Relaxed structures from a DFT study of interstitial H in GeO2 (P3121)

They can include metastable forms and reference structures, such as a clean host or a free molecule. Learned potentials proposed many of the starting structures, and made any amorphous part.

A periodic cell (Ge42HO84, charge +1), relaxed in HSE06:
127
Lattice="-2.533 4.3873 -11.3955 12.6649 -4.3873 0 -10.1319 -8.7745 0" pbc="T T T"
Ge 1.427 -6.382 -11.371
Ge -3.671 2.377 -11.385
O -4.318 -4.848 -10.86
O -6.778 -0.498 -10.852
O 8.358 -0.476 -10.872
O -9.347 -4.872 -10.842
O -1.767 -0.484 -10.84
O 3.36 -0.519 -10.761
O 1.022 -4.801 -10.705
H 2.828 -3.821 -10.382
O 3.677 -3.342 -10.241
O -1.208 -3.133 -10.075
O 1.28 1.257 -10.073
O -3.774 -7.467 -10.049
O 1.3 -7.504 -10.049
O -6.306 -3.091 -10.034
O -3.772 1.291 -10.026
Ge 4.918 -4.529 -9.48
Ge -10.355 -4.421 -9.496
Ge -5.289 -4.397 -9.486
Ge -0.171 -4.38 -9.469
Ge -2.757 -0.012 -9.485
Ge 2.295 0 -9.46
Ge 7.381 0.012 -9.516
O -1.176 -5.712 -9.004
O 1.301 -1.333 -8.96
O 6.345 -1.281 -8.974
O -1.254 3.068 -8.955
O -6.322 -5.684 -8.945
O 3.811 -5.731 -8.947
O -3.793 -1.301 -8.947
O -1.76 -8.312 -8.157
O 5.744 -3.839 -8.153
O -9.37 -3.959 -8.13
O -4.291 -3.93 -8.137
O 0.76 -3.897 -8.08
O -1.76 0.443 -8.131
O 3.276 0.476 -8.112
Ge -6.231 -6.763 -7.579
Ge -1.144 -6.779 -7.62
Ge 3.893 -6.825 -7.564
Ge -3.689 -2.393 -7.59
Ge 6.441 -2.332 -7.595
Ge -1.16 1.983 -7.592
Ge 1.354 -2.355 -7.541
O -4.598 -7.023 -7.052
O 0.484 -7.013 -7.062
O -7.12 -2.609 -7.062
O -2.052 -2.614 -7.05
O 3.006 -2.581 -7.051
O 0.476 1.751 -7.052
O 8.055 -2.649 -7.05
O -2.057 -6.13 -6.287
O 3 -6.153 -6.237
O -7.133 -6.13 -6.23
O -4.59 -1.77 -6.234
O 10.598 -1.783 -6.241
O 0.456 -1.71 -6.207
O 5.541 -1.716 -6.245
Ge -8.767 -6.385 -5.694
Ge -3.678 -6.389 -5.714
Ge 1.36 -6.378 -5.697
Ge 6.443 -6.392 -5.69
Ge -1.181 -1.988 -5.676
Ge 3.911 -1.96 -5.693
Ge 8.967 -2.02 -5.695
O -1.776 -9.252 -5.179
O 3.278 -9.233 -5.17
O -4.292 -4.854 -5.171
O 5.836 -4.851 -5.16
O 0.767 -4.836 -5.162
O -1.802 -0.465 -5.128
O 3.294 -0.433 -5.147
O -8.857 -7.459 -4.325
O -3.755 -7.468 -4.348
O 1.262 -7.469 -4.343
O -6.315 -3.1 -4.34
O -1.261 -3.09 -4.329
O 3.836 -3.057 -4.345
O 8.868 -3.089 -4.322
Ge -2.746 -8.777 -3.812
Ge 2.281 -8.775 -3.82
Ge -5.283 -4.398 -3.816
Ge -0.223 -4.38 -3.8
Ge 4.847 -4.362 -3.813
Ge 9.902 -4.369 -3.759
Ge 2.297 0.016 -3.789
O 1.267 -10.068 -3.266
O -6.305 -5.687 -3.256
O -1.237 -5.687 -3.271
O 3.785 -5.642 -3.295
O 1.278 -1.286 -3.254
O 6.353 -1.29 -3.259
O 8.867 -5.647 -3.182
O -1.741 -8.322 -2.461
O 3.267 -8.292 -2.46
O -4.295 -3.933 -2.453
O -6.85 -8.303 -2.423
O 0.769 -3.918 -2.444
O 5.832 -3.927 -2.437
O 10.919 -3.902 -2.422
Ge 3.844 -6.741 -1.958
Ge 1.375 -11.13 -1.89
Ge -6.203 -6.78 -1.906
Ge -1.128 -6.788 -1.927
Ge -3.661 -2.42 -1.896
Ge 1.379 -2.383 -1.904
Ge 6.452 -2.383 -1.909
O -4.566 -7.031 -1.374
O 0.506 -7.014 -1.376
O 5.494 -6.994 -1.419
O 3.017 -2.625 -1.373
O 8.082 -2.636 -1.359
O 3.016 -11.297 -1.332
O -2.041 -2.654 -1.339
O -2.021 -6.172 -0.558
O 0.476 -10.5 -0.539
O 8.08 -6.272 -0.489
O -7.073 -6.14 -0.531
O 3.02 -6.141 -0.548
O 0.49 -1.763 -0.538
O 5.555 -1.782 -0.54
Ge 6.411 -6.346 -0.121
Ge -1.158 -10.761 -0.008
Ge -3.645 -6.437 -0.026
Ge 1.381 -6.392 -0.006
Ge 3.916 -2.013 -0.015

A periodic cell (Ge42HO84, charge +1), relaxed in DD-r2SCAN (33.9% exact exchange):
127
Lattice="-2.4979 4.3265 -11.2657 12.4895 -4.3265 0 -9.9916 -8.653 0" pbc="T T T"
Ge -3.61 2.358 -11.255
Ge 1.417 -6.282 -11.243
O 8.234 -0.454 -10.755
O -9.224 -4.789 -10.725
O -4.266 -4.763 -10.744
O -6.693 -0.476 -10.743
O -1.747 -0.46 -10.722
O 0.995 -4.718 -10.594
O 3.302 -0.501 -10.647
H 2.762 -3.741 -10.246
O 3.616 -3.281 -10.117
O -1.199 -3.073 -9.951
O 1.275 -7.384 -9.927
O -3.729 -7.345 -9.927
O -6.228 -3.032 -9.914
O -3.729 1.288 -9.906
O 1.255 1.255 -9.949
Ge 4.836 -4.464 -9.379
Ge -10.225 -4.36 -9.388
Ge -5.232 -4.336 -9.379
Ge -0.184 -4.322 -9.361
Ge -2.733 -0.013 -9.377
Ge 2.25 -0.003 -9.352
Ge 7.263 0.011 -9.407
O 3.749 -5.663 -8.852
O -6.244 -5.622 -8.851
O -1.17 -5.65 -8.906
O -3.749 -1.301 -8.852
O 1.277 -1.334 -8.863
O 6.243 -1.276 -8.878
O -1.244 3.008 -8.859
O -1.743 -8.217 -8.057
O 5.666 -3.805 -8.058
O -9.246 -3.919 -8.031
O -4.24 -3.894 -8.038
O 0.746 -3.863 -7.982
O -1.744 0.42 -8.03
O 3.223 0.451 -8.011
Ge -6.136 -6.684 -7.492
Ge -1.118 -6.702 -7.532
Ge 3.849 -6.741 -7.48
Ge -3.629 -2.376 -7.504
Ge 1.344 -2.339 -7.453
Ge 6.361 -2.315 -7.51
Ge -1.134 1.941 -7.504
O -4.514 -6.928 -6.979
O 0.499 -6.917 -6.988
O -7.002 -2.571 -6.989
O -2.003 -2.581 -6.977
O 7.965 -2.611 -6.978
O 2.984 -2.548 -6.977
O 0.491 1.725 -6.979
O 2.979 -6.065 -6.16
O -7.013 -6.043 -6.152
O -2.007 -6.047 -6.207
O 10.473 -1.757 -6.162
O -4.505 -1.746 -6.155
O 5.485 -1.693 -6.167
O 0.468 -1.687 -6.128
Ge -8.636 -6.282 -5.63
Ge -3.618 -6.287 -5.649
Ge 1.351 -6.273 -5.632
Ge 6.364 -6.288 -5.626
Ge 8.853 -1.977 -5.63
Ge -1.157 -1.946 -5.611
Ge 3.867 -1.918 -5.628
O -1.757 -9.106 -5.126
O 3.226 -9.087 -5.119
O -4.241 -4.771 -5.12
O 5.749 -4.766 -5.107
O 0.75 -4.749 -5.11
O -1.786 -0.44 -5.077
O 3.24 -0.41 -5.095
O -8.745 -7.34 -4.269
O -3.713 -7.35 -4.291
O 1.236 -7.347 -4.286
O -6.238 -3.042 -4.285
O -1.255 -3.03 -4.271
O 3.775 -2.998 -4.287
O 8.734 -3.03 -4.266
Ge -2.722 -8.655 -3.768
Ge 2.234 -8.652 -3.777
Ge -5.225 -4.338 -3.774
Ge -0.234 -4.318 -3.756
Ge 4.766 -4.301 -3.768
Ge 9.748 -4.307 -3.716
Ge 2.249 0.015 -3.746
O 3.725 -5.579 -3.263
O 1.239 -9.944 -3.236
O -6.227 -5.626 -3.226
O -1.227 -5.625 -3.241
O 8.737 -5.588 -3.153
O 1.251 -1.285 -3.223
O 6.258 -1.288 -3.229
O -6.764 -8.206 -2.388
O -1.722 -8.224 -2.426
O 3.214 -8.195 -2.424
O -4.241 -3.898 -2.42
O 0.751 -3.88 -2.408
O 5.746 -3.89 -2.401
O 10.76 -3.864 -2.387
Ge 1.368 -10.989 -1.87
Ge -6.107 -6.701 -1.884
Ge -1.099 -6.708 -1.906
Ge 3.804 -6.663 -1.935
Ge -3.598 -2.404 -1.876
Ge 1.371 -2.364 -1.882
Ge 6.374 -2.364 -1.887
O -4.482 -6.939 -1.367
O 0.522 -6.917 -1.368
O 5.441 -6.902 -1.409
O 2.997 -2.591 -1.364
O 7.994 -2.6 -1.351
O 2.995 -11.145 -1.325
O -1.988 -2.618 -1.332
O 0.493 -10.351 -0.527
O 7.991 -6.187 -0.478
O -6.954 -6.054 -0.517
O -1.971 -6.087 -0.546
O 3.002 -6.058 -0.533
O 5.5 -1.758 -0.527
O 0.506 -1.738 -0.523
Ge 6.336 -6.251 -0.118
Ge -1.13 -10.595 -0.008
Ge -3.584 -6.335 -0.028
Ge 1.374 -6.289 -0.005
Ge 3.873 -1.972 -0.014

A periodic cell (Ge42HO84, charge +1), relaxed in r2SCAN:
127
Lattice="-2.4937 4.3191 -11.3492 12.4683 -4.3191 0 -9.9746 -8.6383 0" pbc="T T T"
Ge 1.419 -6.266 -11.328
Ge -3.602 2.364 -11.339
O 8.215 -0.412 -10.858
O -9.207 -4.736 -10.83
O -4.255 -4.713 -10.847
O -6.678 -0.432 -10.842
O -1.74 -0.412 -10.825
O 3.3 -0.438 -10.759
O 0.998 -4.671 -10.692
H 2.729 -3.718 -10.319
O 3.585 -3.243 -10.162
O 1.232 -7.354 -9.976
O -3.761 -7.312 -9.973
O -6.252 -3.007 -9.966
O -1.242 -3.048 -9.999
O -3.763 1.306 -9.957
O 1.211 1.277 -9.993
Ge -10.218 -4.353 -9.458
Ge 7.235 0.009 -9.475
Ge 4.822 -4.46 -9.445
Ge -5.232 -4.329 -9.449
Ge -0.198 -4.313 -9.429
Ge -2.74 -0.01 -9.446
Ge 2.236 0.001 -9.423
O -1.207 -5.658 -8.994
O 1.251 -1.359 -8.961
O 6.191 -1.299 -8.967
O 3.706 -5.673 -8.94
O -6.27 -5.632 -8.941
O -3.777 -1.318 -8.944
O -1.279 2.984 -8.95
O -1.744 -8.245 -8.091
O -9.23 -3.955 -8.067
O -4.232 -3.929 -8.073
O 5.665 -3.851 -8.08
O -1.742 0.38 -8.065
O 0.744 -3.898 -8.018
O 3.222 0.409 -8.048
Ge -1.114 -6.701 -7.587
Ge -3.618 -2.38 -7.561
Ge 6.358 -2.323 -7.565
Ge -1.127 1.93 -7.559
Ge -6.119 -6.68 -7.548
Ge 3.845 -6.739 -7.533
Ge 1.35 -2.344 -7.511
O -4.47 -6.937 -7.054
O 0.532 -6.927 -7.064
O -6.956 -2.588 -7.066
O -1.965 -2.597 -7.054
O 3.017 -2.567 -7.054
O 7.992 -2.624 -7.056
O 0.525 1.7 -7.054
O 0.518 -10.365 -6.182
O -6.966 -6.011 -6.175
O -1.968 -6.017 -6.224
O 3.007 -6.034 -6.18
O -4.463 -1.72 -6.178
O 0.504 -1.659 -6.156
O 5.515 -1.675 -6.185
Ge -8.615 -6.265 -5.671
Ge -3.607 -6.269 -5.688
Ge 1.351 -6.256 -5.674
Ge 6.357 -6.269 -5.668
Ge 8.845 -1.962 -5.672
Ge -1.149 -1.933 -5.656
Ge 3.867 -1.911 -5.669
O -1.751 -9.047 -5.185
O 3.223 -9.034 -5.178
O -4.231 -4.722 -5.179
O 0.751 -4.702 -5.169
O 5.741 -4.717 -5.168
O 3.239 -0.371 -5.158
O -1.777 -0.394 -5.144
O -8.764 -7.312 -4.278
O -3.746 -7.32 -4.297
O 1.196 -7.32 -4.295
O -6.265 -3.019 -4.294
O -1.287 -3.003 -4.281
O 3.73 -2.976 -4.292
O 8.685 -3.005 -4.276
Ge -2.727 -8.64 -3.793
Ge 2.219 -8.641 -3.804
Ge -5.228 -4.332 -3.801
Ge -0.244 -4.309 -3.784
Ge 4.748 -4.295 -3.793
Ge 2.238 0.013 -3.775
Ge 9.724 -4.301 -3.749
O 1.2 -9.951 -3.283
O -6.255 -5.637 -3.274
O -1.265 -5.631 -3.29
O 3.68 -5.589 -3.309
O 1.215 -1.304 -3.272
O 6.211 -1.305 -3.272
O 8.687 -5.601 -3.214
O -6.748 -8.236 -2.383
O -1.717 -8.249 -2.418
O 3.207 -8.224 -2.416
O -4.239 -3.932 -2.41
O 0.748 -3.914 -2.4
O 5.737 -3.925 -2.393
O 10.743 -3.903 -2.382
Ge 1.37 -10.984 -1.884
Ge -6.09 -6.7 -1.899
Ge -1.094 -6.701 -1.92
Ge 3.798 -6.663 -1.948
Ge -3.59 -2.405 -1.895
Ge 1.372 -2.368 -1.894
Ge 6.369 -2.37 -1.897
O 3.028 -11.155 -1.365
O -4.437 -6.948 -1.402
O 0.556 -6.921 -1.401
O 5.464 -6.917 -1.444
O -1.954 -2.633 -1.367
O 3.024 -2.611 -1.394
O 8.016 -2.618 -1.382
O -4.449 -10.375 -0.502
O 0.53 -10.315 -0.505
O 8.008 -6.14 -0.467
O -6.907 -6.029 -0.498
O -1.932 -6.05 -0.526
O 3.032 -6.031 -0.51
O 0.536 -1.709 -0.504
Ge 6.327 -6.219 -0.126
Ge -1.121 -10.57 -0.006
Ge -3.572 -6.314 -0.027
Ge 1.374 -6.266 -0.003
Ge 3.87 -1.96 -0.012
